Relaxed structures from a DFT study of a Si vacancy near the interface of HfO2 on Si(001)

They can include metastable forms and reference structures, such as a clean host or a free molecule. Learned potentials proposed many of the starting structures, and made any amorphous part.

A periodic cell (H4Hf39O90Si103, charge -1, net moment 1 μB), relaxed in r2SCAN:
236
Lattice="10.8885 0 0 0 10.8885 0 -0.3885 -0.5417 31.6355" pbc="T T T"
O 1.279 9.328 0.157
O 1.144 4.138 0.277
Si 7.601 8.386 0.393
Si 0.127 10.479 0.39
Si 5.325 10.713 0.418
Si 2.371 3.081 0.547
Si 10.829 5.192 0.641
Si 7.391 3.178 0.745
Si 5.785 4.982 0.714
Si 2.348 8.212 0.703
Si 1.191 1.316 1.678
Si 9.282 9.49 1.698
Si 6.478 1.339 1.855
Si 9.253 4.037 1.92
Si 3.925 4.122 1.938
Si 6.642 6.801 1.9
Si 3.881 9.51 1.879
Si 1.086 6.745 1.983
Si 7.957 -0.017 3.127
Si 10.669 2.606 3.147
Si 2.498 0.018 3.185
Si 5.225 8.129 3.239
Si 10.572 8.156 3.214
Si 5.159 2.664 3.296
Si 2.525 5.443 3.298
Si 7.993 5.473 3.303
Si 1.099 9.528 4.537
Si 6.603 9.52 4.55
Si 3.81 1.322 4.645
Si 9.294 1.313 4.558
Si 1.117 4.015 4.555
Si 6.568 4.069 4.592
Si 3.85 6.814 4.645
Si 9.317 6.81 4.67
Si 5.22 -0.039 5.947
Si 10.636 -0.032 5.944
Si 7.937 2.693 5.934
Si 2.453 8.175 5.95
Si 2.453 2.693 5.979
Si 5.204 5.42 5.978
Si 10.676 5.4 5.961
Si 7.92 8.168 5.971
Si 1.09 1.333 7.327
Si 6.565 1.34 7.32
Si 3.824 4.06 7.338
Si 9.274 4.062 7.318
Si 1.132 6.774 7.332
Si 6.56 6.8 7.327
Si 3.835 9.511 7.317
Si 9.287 9.506 7.339
Si 2.47 -0.021 8.677
Si 7.921 -0.02 8.696
Si 5.184 2.69 8.696
Si 10.638 2.714 8.683
Si 2.482 5.423 8.721
Si 7.899 5.426 8.688
Si 5.176 8.134 8.687
Si 10.637 8.123 8.693
Si 9.282 1.362 10.039
Si 1.133 9.483 10.04
Si 6.531 9.5 10.045
Si 3.796 1.343 10.07
Si 1.106 4.057 10.081
Si 6.505 4.09 10.066
Si 9.285 6.749 10.066
Si 3.853 6.776 10.094
Si 5.154 -0.03 11.412
Si 10.689 0.007 11.361
Si 7.934 2.772 11.366
Si 2.485 8.13 11.438
Si 7.864 8.088 11.385
Si 2.436 2.687 11.476
Si 5.114 5.381 11.527
Si 10.648 5.406 11.467
Si 6.492 1.459 12.646
Si 9.26 9.526 12.588
Si 9.332 3.991 12.829
Si 1.177 6.743 12.832
Si 6.546 6.725 12.84
Si 3.825 9.486 12.831
Si 1.042 1.372 12.853
Si 3.656 4.066 12.97
Si 7.916 0.08 13.826
Si 10.628 8.202 13.943
Si 2.483 0.021 14.179
Si 5.194 2.736 14.168
Si 7.976 5.368 14.183
Si 5.163 8.074 14.197
Si -0.079 2.872 14.308
Si 2.279 5.373 14.561
Si 6.674 9.57 15.143
Si 9.243 1.363 15.23
Si 9.503 6.734 15.375
Si 1.105 9.446 15.406
Si 3.945 1.298 15.573
Si 6.596 4.036 15.607
Si 3.911 6.737 15.741
Si 8.168 8.343 16.413
Si 10.328 -0.235 16.5
Si 0.56 5.877 16.473
Si 5.577 -0.018 16.749
Si 7.7 2.286 16.749
Si 2.032 7.744 16.728
Si 3.021 3.067 16.954
Si 5.229 5.229 17.159
O 9.2 9.519 17.174
O 6.638 1.121 17.325
O 7.038 7.677 17.334
O 4.206 3.997 17.751
H 8.393 2.848 17.938
O 0.212 5.15 17.895
O 10.648 0.447 17.979
O 5.059 9.893 17.983
H 2.068 8.217 18.132
O 2.476 2.367 18.343
O 5.886 5.779 18.565
Hf 6.058 8.007 19.037
Hf 9.297 10.251 19.261
Hf 1.075 1.379 19.412
O 7.792 9 19.411
O 1.746 10.297 19.527
O 3.985 7.878 19.565
O -0.223 2.827 19.739
Hf 10.259 4.856 19.748
Hf 3.749 9.989 19.696
O 8.152 0.913 19.846
O 8.774 6.194 19.771
O 4.393 1.06 19.941
O 6.054 3.016 20.033
Hf 4.011 3.18 20.117
O 10.212 8.766 20.237
O 2.548 4.567 20.445
Hf 6.931 4.973 20.411
O 8.626 3.819 20.531
O 5.554 9.722 20.624
Hf 6.324 0.919 20.75
O 6.654 7.113 20.733
O 10.552 0.391 20.757
O 2.133 1.963 21.047
O 4.892 5.069 21.012
Hf 3.41 6.608 21.11
Hf 8.511 7.862 21.138
Hf 9.289 2.056 21.308
O 0.371 5.262 21.423
O 1.578 7.637 21.547
Hf 0.917 9.579 21.45
O 3.005 10.08 21.632
O 7.689 9.918 21.879
O 7.406 1.975 22.141
O 4.095 2.898 22.194
Hf 1.712 3.8 22.22
O 4.507 7.657 22.297
O 9.182 6.331 22.395
O -0.169 2.825 22.533
O 6.97 4.928 22.462
O 5.331 0.507 22.626
Hf 3.286 0.902 22.695
Hf 5.776 9.115 22.729
O 10.203 8.703 22.767
O 3.084 5.428 22.898
Hf 0.206 6.733 22.936
Hf 5.08 4.517 23.175
O 7.479 7.971 23.235
O 1.076 -0.293 23.27
O 9.259 0.783 23.418
O 2.093 2.252 23.643
Hf 8.684 9.757 23.694
Hf 6.875 1.493 24.05
O 0.9 5.031 24.002
Hf 7.884 6.013 23.989
Hf 0.264 1.473 24.061
O 6.066 3.244 24.348
O 1.679 7.72 24.308
O 6.73 10.362 24.415
O 3.355 -0.238 24.452
O 5.774 5.989 24.483
O 5.019 8.594 24.725
O 9.985 6.654 24.805
Hf 2.663 5.983 24.908
O 3.715 4.227 25.063
O 8.585 4.419 25.196
Hf 1.708 9.579 25.222
O 0.295 2.858 25.515
O 5.183 1.352 25.57
Hf 10.556 4.799 25.733
O 8.909 9.612 25.688
O 0.789 0.406 25.781
O 8.036 1.507 25.767
O 7.697 7.038 25.827
Hf 4.836 10.287 25.854
Hf 5.719 7.255 26.066
Hf 4.404 2.984 26.395
O 1.455 5.648 26.507
O 3.7 6.83 26.451
Hf 9.464 7.769 26.541
O 0.4 8.708 26.699
Hf 7.831 3.282 26.828
O 3.106 9.494 26.75
O 5.965 4.167 26.886
O 6.27 9.196 27.029
Hf 8.048 -0.144 27.293
Hf 0.515 1.822 27.339
O 2.542 2.686 27.335
O 9.811 3.378 27.334
O 9.941 5.986 27.483
O 9.862 0.486 27.844
O 4.54 0.327 27.914
O 7.143 1.695 28.021
Hf 2.372 6.665 28.08
O 6.149 6.721 28.089
O 8.948 8.886 28.195
O 1.471 0.218 28.54
O 3.709 5.282 28.641
O 7.858 4.324 28.723
Hf -0.034 9.714 28.681
O 4.763 2.942 28.778
Hf 3.16 9.932 28.768
Hf 5.886 4.88 28.871
Hf 10.126 4.624 28.997
O 1.678 8.458 28.974
O 0.563 2.975 29.075
Hf 2.537 3.619 29.149
O 6.97 -0.462 29.179
O 1.239 5.367 29.157
O 4.402 8.43 29.214
Hf 6.38 8.467 29.157
Hf 5.677 1.156 29.267
O 7.469 7.358 30.503
O 10.214 10.245 30.496
O 4.427 -0.036 30.62
O 2.766 2.454 30.757
O 5.357 4.868 30.786
H 7.21 2.29 30.898
O 9.776 5.126 30.885
H 2.616 6.984 31.189
O 6.058 9.023 31.584

A periodic cell (H4Hf39O90Si103), relaxed in r2SCAN:
236
Lattice="10.8885 0 0 0 10.8885 0 -0.3885 -0.5417 31.6355" pbc="T T T"
O 1.255 9.256 0.159
O 1.153 4.078 0.269
Si 7.588 8.316 0.385
Si 0.129 10.429 0.414
Si 5.31 10.651 0.425
Si 2.384 3.023 0.541
Si 7.383 3.119 0.745
Si 5.773 4.923 0.732
Si 10.846 5.134 0.662
Si 2.335 8.149 0.702
Si 1.208 1.253 1.687
Si 9.275 9.419 1.691
Si 6.481 1.268 1.849
Si 9.258 3.964 1.915
Si 6.645 6.733 1.91
Si 3.876 9.436 1.882
Si 3.925 4.048 1.953
Si 1.099 6.676 2.002
Si 10.67 2.531 3.147
Si 7.952 10.79 3.125
Si 5.221 8.052 3.244
Si 10.567 8.081 3.214
Si 2.5 10.831 3.194
Si 5.159 2.582 3.3
Si 2.527 5.363 3.315
Si 7.997 5.393 3.305
Si 1.099 9.445 4.539
Si 9.298 1.228 4.555
Si 1.117 3.929 4.562
Si 6.572 3.983 4.593
Si 6.604 9.435 4.553
Si 3.818 1.235 4.654
Si 3.856 6.729 4.654
Si 9.323 6.726 4.672
Si 7.939 2.601 5.933
Si 10.635 10.767 5.947
Si 2.452 2.6 5.982
Si 5.205 5.325 5.983
Si 10.676 5.311 5.965
Si 2.451 8.085 5.952
Si 7.92 8.075 5.973
Si 5.224 10.757 5.953
Si 1.093 1.235 7.331
Si 6.572 1.241 7.322
Si 3.824 3.96 7.341
Si 9.276 3.965 7.318
Si 1.135 6.678 7.335
Si 6.564 6.701 7.328
Si 3.84 9.412 7.317
Si 9.29 9.409 7.34
Si 2.473 -0.127 8.677
Si 7.923 -0.125 8.699
Si 5.183 2.581 8.694
Si 10.637 2.614 8.683
Si 2.479 5.319 8.724
Si 7.898 5.32 8.688
Si 5.178 8.029 8.687
Si 10.639 8.021 8.695
Si 9.289 1.253 10.038
Si 1.147 9.369 10.041
Si 6.533 9.388 10.049
Si 3.802 1.227 10.072
Si 1.102 3.951 10.085
Si 6.504 3.975 10.06
Si 9.283 6.643 10.062
Si 3.86 6.661 10.093
Si 5.152 -0.156 11.421
Si 10.706 -0.101 11.353
Si 7.926 2.65 11.36
Si 2.496 8.008 11.441
Si 7.864 7.972 11.389
Si 2.439 2.573 11.468
Si 5.116 5.258 11.523
Si 10.628 5.295 11.467
Si 6.489 1.333 12.648
Si 9.274 9.418 12.568
Si 9.311 3.87 12.824
Si 1.166 6.629 12.823
Si 6.543 6.597 12.839
Si 1.053 1.261 12.851
Si 3.836 9.348 12.852
Si 3.648 3.95 12.965
Si 7.94 -0.037 13.813
Si 10.636 8.103 13.935
Si 2.482 -0.114 14.181
Si 5.19 2.621 14.16
Si 7.953 5.239 14.198
Si 5.171 7.916 14.226
Si -0.068 2.782 14.282
Si 2.236 5.25 14.518
Si 6.764 9.377 15.115
Si 9.272 1.254 15.209
Si 9.535 6.593 15.337
Si 1.11 9.335 15.424
Si 4.036 1.088 15.536
Si 6.565 3.883 15.63
Si 3.876 6.552 15.749
Si 8.256 8.189 16.408
Si 0.56 5.771 16.469
Si 10.339 10.559 16.51
Si 5.685 -0.197 16.668
Si 7.727 2.152 16.731
Si 2.031 7.623 16.729
Si 5.112 4.961 17.196
O 9.233 9.395 17.199
O 6.693 0.957 17.32
O 7.155 7.473 17.349
Si 3.377 2.208 17.472
O 1.791 2.404 17.685
H 8.404 2.725 17.925
O 4.138 3.679 17.871
O 0.141 5.148 17.927
O 5.1 9.732 17.903
O 10.59 0.389 17.991
H 2.062 8.082 18.14
O 5.784 5.607 18.564
O 3.712 1.304 18.882
Hf 6.05 7.944 18.891
Hf 1.131 1.396 19.288
Hf 9.287 10.223 19.258
O 7.689 9.032 19.406
Hf 3.695 10.001 19.531
O 1.678 10.251 19.469
O 3.988 7.954 19.554
O -0.148 2.85 19.813
Hf 10.244 4.854 19.76
O 8.706 6.175 19.844
O 8.232 0.928 19.89
O 5.941 2.815 20.151
Hf 3.959 3.314 20.262
O 10.119 8.776 20.333
Hf 6.936 4.981 20.429
O 8.595 3.775 20.474
O 2.564 4.745 20.466
O 5.413 10.135 20.541
O 6.565 7.107 20.648
O 10.609 0.418 20.735
Hf 6.492 0.956 20.86
O 2.247 2.123 20.925
O 4.915 5.086 21.066
Hf 3.414 6.714 21.138
Hf 8.386 7.869 21.14
Hf 9.398 2.071 21.324
O 0.346 5.327 21.439
Hf 0.922 9.671 21.448
O 3.005 10.279 21.499
O 1.608 7.72 21.552
O 7.573 10.019 21.909
O 7.527 2.009 22.255
O 4.055 2.985 22.288
Hf 1.697 3.909 22.269
O 4.514 7.826 22.278
O 9.186 6.446 22.424
O 6.999 4.974 22.475
O -0.153 2.907 22.576
O 5.308 0.645 22.678
Hf 3.246 0.939 22.783
Hf 5.72 9.27 22.835
O 3.111 5.545 22.923
O 10.277 8.821 22.876
Hf 0.213 6.831 22.951
O 1.204 -0.162 23.239
Hf 5.086 4.598 23.227
O 7.441 8.039 23.193
O 9.382 0.747 23.381
O 2.073 2.346 23.642
Hf 8.681 9.799 23.713
O 0.919 5.107 24.012
Hf 7.909 6.071 24.017
Hf 0.276 1.529 24.1
Hf 6.847 1.576 24.126
O 1.704 7.791 24.318
O 6.046 3.322 24.41
O 3.414 -0.221 24.468
O 5.808 6.063 24.496
O 6.716 10.44 24.469
O 10.008 6.708 24.822
O 5.044 8.652 24.77
Hf 2.67 6.063 24.951
O 3.726 4.314 25.085
O 8.601 4.486 25.233
Hf 1.726 9.623 25.263
O 0.325 2.924 25.544
O 5.173 1.414 25.641
O 8.909 9.672 25.698
O 0.82 0.465 25.79
O 8.071 1.576 25.769
Hf -0.307 4.862 25.766
O 7.724 7.128 25.817
Hf 4.846 10.342 25.941
Hf 5.749 7.305 26.108
Hf 4.435 3.079 26.432
O 1.473 5.731 26.545
O 3.726 6.9 26.474
Hf 9.494 7.825 26.562
O 0.413 8.779 26.696
O 3.101 9.56 26.78
Hf 7.87 3.332 26.879
O 6.014 4.236 26.921
O 6.273 9.226 27.071
Hf 8.076 -0.116 27.334
Hf 0.546 1.879 27.368
O 2.575 2.741 27.358
O 9.85 3.443 27.362
O 9.953 6.047 27.508
O 9.882 0.549 27.862
O 4.564 0.33 27.972
O 7.159 1.71 28.033
Hf 2.455 6.732 28.143
O 6.186 6.756 28.108
O 8.979 8.949 28.203
O 1.49 0.271 28.561
O 3.764 5.298 28.635
Hf -0.017 9.769 28.711
O 4.808 2.964 28.782
O 7.892 4.344 28.765
Hf 3.161 9.98 28.838
Hf 5.933 4.918 28.92
Hf 10.185 4.682 29.03
O 1.666 8.513 28.997
O 0.603 3.027 29.093
O 6.98 -0.45 29.216
Hf 2.582 3.654 29.182
O 1.294 5.418 29.186
O 4.328 8.365 29.154
Hf 6.328 8.486 29.206
Hf 5.713 1.182 29.312
O 7.431 7.301 30.48
O 10.233 10.254 30.524
O 4.41 -0.102 30.613
O 2.793 2.426 30.75
O 5.326 4.837 30.809
H 7.192 2.242 30.887
O 9.806 5.122 30.915
H 2.601 6.933 31.179
O 6.03 8.954 31.548

A periodic cell (H4Hf39O90Si103), relaxed in r2SCAN:
236
Lattice="10.8885 0 0 0 10.8885 0 -0.3885 -0.5417 31.6355" pbc="T T T"
O 1.278 9.282 0.166
O 1.159 4.099 0.276
Si 7.606 8.352 0.383
Si 0.141 10.447 0.402
Si 5.329 10.684 0.419
Si 2.392 3.046 0.533
Si 10.849 5.155 0.65
Si 7.404 3.143 0.743
Si 5.795 4.947 0.72
Si 2.357 8.171 0.7
Si 1.218 1.277 1.679
Si 9.293 9.447 1.694
Si 6.498 1.298 1.852
Si 9.271 3.992 1.919
Si 3.942 4.074 1.94
Si 6.661 6.762 1.9
Si 3.895 9.466 1.876
Si 1.11 6.699 1.992
Si 10.689 2.559 3.144
Si 7.971 10.823 3.125
Si 2.515 -0.029 3.185
Si 5.24 8.083 3.237
Si 10.586 8.108 3.211
Si 5.176 2.615 3.295
Si 2.545 5.39 3.305
Si 8.011 5.426 3.3
Si 1.117 9.475 4.534
Si 6.621 9.467 4.549
Si 3.833 1.268 4.644
Si 9.317 1.26 4.554
Si 1.137 3.957 4.559
Si 6.588 4.018 4.588
Si 3.874 6.761 4.645
Si 9.338 6.757 4.668
Si 5.239 -0.095 5.946
Si 10.655 -0.09 5.943
Si 7.958 2.638 5.927
Si 2.471 8.118 5.946
Si 2.473 2.629 5.982
Si 10.695 5.343 5.958
Si 5.226 5.363 5.978
Si 7.937 8.11 5.97
Si 1.116 1.258 7.332
Si 6.588 1.281 7.312
Si 3.844 4 7.334
Si 9.299 3.999 7.313
Si 1.153 6.713 7.328
Si 6.586 6.738 7.33
Si 3.859 9.447 7.313
Si 9.307 9.446 7.336
Si 2.49 -0.107 8.688
Si 7.938 -0.083 8.69
Si 5.206 2.628 8.687
Si 10.662 2.646 8.675
Si 2.5 5.359 8.718
Si 7.931 5.361 8.688
Si 5.197 8.07 8.686
Si 10.657 8.057 8.691
Si 9.306 1.292 10.025
Si 6.553 9.434 10.043
Si 3.823 1.272 10.055
Si 1.125 3.988 10.075
Si 6.531 4.024 10.054
Si 3.868 6.711 10.089
Si 9.311 6.69 10.072
Si 1.151 9.388 10.06
Si 7.955 2.698 11.35
Si 5.167 -0.105 11.407
Si 10.707 -0.066 11.353
Si 7.888 8.025 11.393
Si 2.464 2.615 11.461
Si 5.147 5.327 11.507
Si 10.665 5.324 11.477
Si 2.494 8.009 11.482
Si 6.538 1.364 12.62
Si 9.305 9.442 12.594
Si 1.064 1.302 12.828
Si 9.33 3.924 12.825
Si 6.558 6.67 12.839
Si 3.83 9.414 12.825
Si 3.727 3.978 12.927
Si 1.193 6.587 12.905
Si 7.957 0.007 13.834
Si 10.673 8.119 13.973
Si 5.266 2.669 14.136
Si 2.491 -0.041 14.169
Si 7.965 5.302 14.187
Si 5.16 8.013 14.194
Si -0.051 2.815 14.273
Si 2.371 5.084 14.71
Si 6.639 9.55 15.135
Si 9.258 1.337 15.226
Si 9.442 6.718 15.369
Si 1.106 9.416 15.436
Si 3.945 1.296 15.507
Si 6.582 4.002 15.63
Si 3.911 6.672 15.742
Si 8.121 8.337 16.448
Si 10.307 -0.263 16.514
Si 0.442 5.945 16.583
Si 5.565 -0.006 16.748
Si 7.718 2.269 16.75
Si 2.051 7.708 16.73
Si 2.973 3.131 16.76
Si 5.192 5.212 17.18
O 9.174 9.495 17.179
O 6.659 1.095 17.315
O 7.002 7.641 17.354
O 4.084 3.998 17.688
O 2.068 2.478 17.931
H 8.418 2.819 17.939
O 10.584 0.442 17.983
O 0.128 5.222 17.985
O 5.036 9.896 17.956
H 2.082 8.131 18.149
O 5.814 5.754 18.597
Hf 6.024 8.032 19.057
Hf 1.042 1.467 19.339
Hf 9.26 10.284 19.281
O 7.76 9.019 19.398
O 1.739 10.383 19.479
O 3.963 7.939 19.576
O 10.598 2.861 19.745
Hf 3.733 10.065 19.675
O 4.372 1.149 19.832
Hf 10.191 4.886 19.832
O 8.696 6.208 19.786
O 8.116 0.948 19.864
O 6.055 3.072 20.05
Hf 4.025 3.272 20.212
O 10.181 8.8 20.256
O 2.556 4.663 20.443
Hf 6.918 5.013 20.458
O 8.593 3.847 20.619
O 5.539 9.8 20.61
O 10.544 0.435 20.732
Hf 6.285 0.984 20.744
O 6.61 7.163 20.761
O 2.154 2.09 20.939
O 4.887 5.117 21.074
Hf 3.385 6.68 21.132
Hf 8.47 7.917 21.165
Hf 9.269 2.063 21.344
O 0.365 5.321 21.448
Hf 0.899 9.648 21.434
O 1.567 7.701 21.551
O 2.984 10.145 21.594
O 7.708 9.919 21.864
O 7.371 1.991 22.169
O 4.104 2.927 22.223
Hf 1.693 3.869 22.222
O 4.478 7.734 22.32
O 9.178 6.393 22.4
O -0.177 2.878 22.525
O 6.964 4.96 22.508
O 5.289 0.531 22.616
Hf 3.247 0.913 22.728
Hf 5.771 9.167 22.737
O 10.226 8.778 22.802
O 3.069 5.482 22.912
Hf 0.201 6.805 22.957
O 1.113 -0.193 23.228
Hf 5.063 4.578 23.222
O 7.476 8.014 23.255
O 9.279 0.819 23.384
O 2.076 2.319 23.612
Hf 8.68 9.806 23.71
O 0.89 5.088 24.015
Hf 7.888 6.058 24.011
Hf 0.256 1.534 24.061
Hf 6.838 1.538 24.081
O 1.672 7.776 24.318
O 6.011 3.283 24.407
O 6.732 10.406 24.39
O 3.346 -0.197 24.468
O 5.774 6.041 24.501
O 5.024 8.644 24.742
O 9.978 6.703 24.817
Hf 2.65 6.039 24.931
O 3.702 4.288 25.075
O 8.587 4.458 25.211
Hf 1.696 9.618 25.25
O 0.311 2.909 25.521
O 5.179 1.369 25.595
Hf 10.559 4.845 25.749
O 8.897 9.65 25.7
O 0.766 0.446 25.766
O 8.036 1.548 25.76
O 7.697 7.076 25.846
Hf 4.816 10.313 25.892
Hf 5.72 7.3 26.087
Hf 4.431 3.038 26.387
O 1.453 5.704 26.529
O 3.701 6.88 26.465
Hf 9.458 7.804 26.562
O 0.391 8.757 26.708
Hf 7.846 3.316 26.848
O 3.085 9.538 26.766
O 5.986 4.214 26.9
O 6.266 9.232 27.044
Hf 8.052 -0.115 27.315
Hf 0.526 1.86 27.343
O 2.56 2.721 27.329
O 9.827 3.415 27.342
O 9.941 6.024 27.499
O 4.54 0.339 27.943
O 9.863 0.53 27.855
O 7.139 1.716 28.022
Hf 2.4 6.705 28.113
O 6.158 6.753 28.1
O 8.946 8.929 28.207
O 1.474 0.254 28.539
O 3.731 5.306 28.647
O 7.872 4.343 28.739
Hf -0.032 9.753 28.688
O 4.779 2.966 28.768
Hf 3.156 9.966 28.808
Hf 5.905 4.91 28.888
Hf 10.151 4.655 29.01
O 1.67 8.495 28.99
O 0.584 3.005 29.075
Hf 2.562 3.64 29.148
O 6.968 -0.438 29.199
O 1.26 5.396 29.17
O 4.375 8.423 29.192
Hf 6.364 8.49 29.179
Hf 5.682 1.182 29.283
O 7.462 7.335 30.487
O 10.234 10.247 30.515
O 4.421 -0.056 30.626
O 2.787 2.441 30.741
O 5.354 4.848 30.797
H 7.223 2.259 30.894
O 9.795 5.116 30.905
H 2.62 6.95 31.18
O 6.058 8.992 31.567

A periodic cell (H4Hf39O90Si103), relaxed in r2SCAN:
236
Lattice="10.8885 0 0 0 10.8885 0 -0.3885 -0.5417 31.6355" pbc="T T T"
O 1.235 9.272 0.156
O 1.131 4.079 0.265
Si 7.572 8.327 0.375
Si 0.112 10.449 0.401
Si 5.294 10.658 0.419
Si 2.376 3.039 0.52
Si 7.372 3.135 0.735
Si 5.761 4.938 0.72
Si 10.836 5.147 0.651
Si 2.319 8.164 0.688
Si 1.195 1.271 1.671
Si 9.257 9.436 1.674
Si 6.464 1.283 1.832
Si 9.244 3.982 1.904
Si 3.908 4.067 1.936
Si 6.628 6.748 1.899
Si 3.856 9.449 1.871
Si 1.084 6.692 1.988
Si 10.659 2.548 3.133
Si 7.933 10.807 3.107
Si 2.479 -0.044 3.175
Si 5.202 8.067 3.229
Si 10.545 8.096 3.192
Si 5.138 2.596 3.276
Si 2.511 5.382 3.296
Si 7.978 5.409 3.289
Si 9.276 1.246 4.533
Si 1.104 3.953 4.546
Si 1.073 9.462 4.513
Si 6.582 9.455 4.535
Si 3.796 1.25 4.627
Si 6.548 3.997 4.567
Si 3.833 6.748 4.636
Si 9.3 6.746 4.651
Si 7.912 2.619 5.906
Si 10.651 5.33 5.941
Si 2.421 8.104 5.924
Si 5.198 10.78 5.929
Si 10.609 10.782 5.919
Si 2.442 2.619 5.957
Si 5.18 5.338 5.953
Si 7.895 8.093 5.952
Si 1.061 1.268 7.287
Si 6.548 1.262 7.297
Si 3.821 3.969 7.324
Si 9.242 3.989 7.289
Si 1.108 6.698 7.309
Si 6.532 6.713 7.294
Si 3.802 9.439 7.283
Si 9.265 9.427 7.317
Si 2.438 -0.08 8.629
Si 10.596 2.631 8.645
Si 5.134 8.041 8.633
Si 7.892 -0.105 8.668
Si 5.197 2.611 8.697
Si 2.446 5.316 8.677
Si 7.867 5.343 8.662
Si 10.608 8.037 8.674
Si 3.771 1.266 10.026
Si 9.25 1.281 10.013
Si 1.049 3.969 10.043
Si 3.819 6.66 10.023
Si 9.236 6.662 10.041
Si 1.104 9.428 9.986
Si 6.493 9.395 9.983
Si 6.537 4 10.093
Si 5.124 -0.14 11.332
Si 10.624 -0.092 11.328
Si 2.443 8.03 11.319
Si 2.397 2.614 11.418
Si 7.979 2.667 11.434
Si 10.589 5.315 11.442
Si 7.813 8.002 11.353
Si 5.087 5.296 11.48
Si 6.445 1.331 12.589
Si 9.178 9.455 12.574
Si 1.059 6.749 12.712
Si 3.83 9.3 12.698
Si 1.077 1.204 12.781
Si 6.529 6.611 12.806
Si 3.58 4.033 12.886
Si 9.401 3.918 12.965
Si 7.855 -0.002 13.839
Si 10.482 8.101 13.934
Si 5.061 2.578 14.019
Si 2.444 10.623 14.014
Si 5.165 7.995 14.144
Si 7.868 5.239 14.228
Si 2.187 5.484 14.348
Si 0.043 2.574 14.433
Si 6.618 9.487 15.201
Si 3.802 1.065 15.348
Si 9.146 1.269 15.311
Si 9.351 6.658 15.416
Si 0.976 9.366 15.358
Si 6.328 3.885 15.513
Si 3.767 6.754 15.608
Si 2.208 2.559 16.212
O 3.069 3.943 16.289
Si 0.474 5.858 16.441
Si 10.212 10.532 16.54
Si 8.028 8.218 16.553
Si 5.456 -0.029 16.697
Si 7.539 2.292 16.727
Si 1.934 7.715 16.692
Si 4.453 4.755 16.752
O 9.12 9.392 17.24
O 6.5 1.11 17.292
O 6.901 7.533 17.518
O 1.892 2.169 17.751
H 8.203 2.897 17.913
O 0.18 5.123 17.872
O 10.57 0.351 17.993
O 4.969 9.93 17.972
H 2.037 8.168 18.1
O 4.588 4.476 18.337
Hf 6.013 8.272 19.148
Hf 9.3 10.305 19.339
Hf 1.046 1.431 19.367
O 7.79 9.075 19.455
O 1.736 10.342 19.529
O 3.976 8.011 19.605
O 10.6 2.827 19.709
Hf 3.728 10.172 19.707
Hf 10.297 4.862 19.77
O 8.785 6.166 19.8
O 8.154 0.981 19.898
O 4.42 1.235 19.859
Hf 4.148 3.425 20.087
O 6.192 3.107 20.195
O 10.2 8.784 20.297
O 2.623 4.724 20.471
O 6.654 7.092 20.622
O 5.573 9.871 20.616
O 8.739 3.865 20.744
Hf 7.078 4.979 20.656
O 10.571 0.415 20.775
Hf 6.336 1.067 20.793
O 2.165 2.119 20.92
O 4.988 5.177 21.075
Hf 3.442 6.714 21.138
Hf 8.502 7.906 21.169
Hf 9.34 2.055 21.404
O 0.412 5.312 21.43
Hf 0.938 9.636 21.479
O 1.614 7.705 21.573
O 3.025 10.188 21.631
O 7.742 9.935 21.889
O 7.454 2.005 22.25
O 4.089 3.015 22.221
Hf 1.787 3.873 22.217
O 4.575 7.768 22.305
O 9.188 6.381 22.411
O -0.086 2.871 22.535
O 5.338 0.598 22.645
O 7.021 4.91 22.618
Hf 3.311 0.987 22.717
O 10.252 8.759 22.819
Hf 5.803 9.227 22.791
O 3.114 5.544 22.928
Hf 0.229 6.783 22.947
O 7.487 8.012 23.23
O 1.133 -0.208 23.274
Hf 5.052 4.596 23.252
O 9.36 0.816 23.412
O 2.137 2.334 23.648
Hf 8.729 9.82 23.717
O 0.925 5.103 24.027
Hf 0.318 1.551 24.091
Hf 6.873 1.559 24.146
Hf 7.936 6.088 24.073
O 1.69 7.799 24.315
O 5.939 3.266 24.448
O 6.784 10.429 24.401
O 3.398 -0.154 24.469
O 5.827 6.054 24.532
O 10.003 6.708 24.824
O 5.061 8.673 24.755
Hf 2.662 6.083 24.951
O 3.722 4.34 25.081
Hf 1.727 9.65 25.238
O 8.612 4.473 25.263
O 0.344 2.934 25.541
O 5.256 1.361 25.685
O 8.921 9.672 25.713
O 0.828 0.48 25.798
O 8.084 1.577 25.793
Hf -0.288 4.867 25.773
O 7.736 7.131 25.862
Hf 4.816 10.328 25.932
Hf 5.752 7.32 26.101
Hf 4.489 3.075 26.369
O 3.731 6.926 26.467
O 1.485 5.744 26.557
Hf 9.513 7.834 26.576
O 0.42 8.799 26.697
O 3.09 9.571 26.779
Hf 7.904 3.327 26.916
O 6.042 4.223 26.923
O 6.275 9.238 27.069
Hf 8.082 -0.114 27.342
O 2.615 2.738 27.328
Hf 0.571 1.886 27.363
O 9.885 3.45 27.378
O 9.977 6.054 27.52
O 9.893 0.56 27.861
O 4.564 0.326 27.982
O 7.181 1.711 28.064
Hf 2.482 6.752 28.147
O 6.187 6.758 28.101
O 8.989 8.954 28.214
O 1.499 0.284 28.57
O 3.792 5.31 28.616
Hf -0.012 9.783 28.705
O 4.825 2.968 28.788
O 7.907 4.349 28.778
Hf 3.157 9.99 28.837
Hf 5.948 4.921 28.913
Hf 10.239 4.696 29.033
O 1.663 8.523 29.005
O 0.651 3.037 29.086
Hf 2.632 3.654 29.148
O 4.313 8.354 29.142
O 6.977 -0.457 29.226
O 1.332 5.429 29.196
Hf 6.315 8.487 29.191
Hf 5.713 1.181 29.308
O 7.418 7.308 30.476
O 10.222 10.279 30.517
O 4.392 -0.102 30.612
O 2.805 2.444 30.746
O 5.317 4.854 30.801
H 7.199 2.259 30.884
O 9.809 5.147 30.908
H 2.588 6.947 31.169
O 6.01 8.958 31.552
